Relaxed crystal structures

Hf4Fe2In3Sn2 (P2/m), relaxed in r2SCAN:
{"group": "P2/m", "cell": {"a": 7.393, "b": 3.294, "c": 9.116, "beta": 94.1}, "sites": [["Hf", "2m", 0.2965, 0, 0.5671], ["Hf", "2m", 0.3099, 0, 0.1616], ["Fe", "2n", 0.423, 0.5, 0.3705], ["In", "1b", 0, 0.5, 0], ["In", "2n", 0.3528, 0.5, 0.8654], ["Sn", "2n", 0.0414, 0.5, 0.3322]]}

Fe5Sn (F-43m), relaxed in r2SCAN:
{"group": "F-43m", "cell": {"a": 6.838}, "sites": [["Sn", "4a", 0, 0, 0], ["Fe", "4c", 0.25, 0.25, 0.25], ["Fe", "16e", 0.6246, 0.6246, 0.6246]]}

Fe7Sn (Im-3m), relaxed in r2SCAN:
{"group": "Im-3m", "cell": {"a": 5.896}, "sites": [["Sn", "2a", 0, 0, 0], ["Fe", "6b", 0, 0.5, 0.5], ["Fe", "8c", 0.25, 0.25, 0.25]]}

HfFe5 (P6/mmm), relaxed in r2SCAN:
{"group": "P6/mmm", "cell": {"a": 4.877, "c": 3.981}, "sites": [["Hf", "1a", 0, 0, 0], ["Fe", "2c", "1/3", "2/3", 0], ["Fe", "3g", 0.5, 0, 0.5]]}

Hf2Fe17 (R-3m), relaxed in r2SCAN:
{"group": "R-3m", "cell": {"a": 8.346, "c": 12.31}, "sites": [["Hf", "6c", 0, 0, 0.335], ["Fe", "6c", 0, 0, 0.0961], ["Fe", "9d", 0.5, 0, 0.5], ["Fe", "18f", 0.3039, 0, 0], ["Fe", "18h", 0.4987, 0.5013, 0.1571]]}

HfFe5 (P63mc), relaxed in r2SCAN:
{"group": "P6_3mc", "cell": {"a": 4.847, "c": 7.894}, "sites": [["Hf", "2b", "1/3", "2/3", 0.0625], ["Fe", "2b", "1/3", "2/3", 0.4392], ["Fe", "2a", 0, 0, -0.0034], ["Fe", "6c", 0.8311, 0.1689, 0.2484]]}

HfFe5 (R-3m), relaxed in r2SCAN:
{"group": "R-3m", "cell": {"a": 4.831, "c": 23.905}, "sites": [["Hf", "6c", 0, 0, 0.0653], ["Fe", "6c", 0, 0, 0.4414], ["Fe", "6c", 0, 0, 0.2497], ["Fe", "9e", 0.5, 0, 0], ["Fe", "9d", 0.5, 0, 0.5]]}
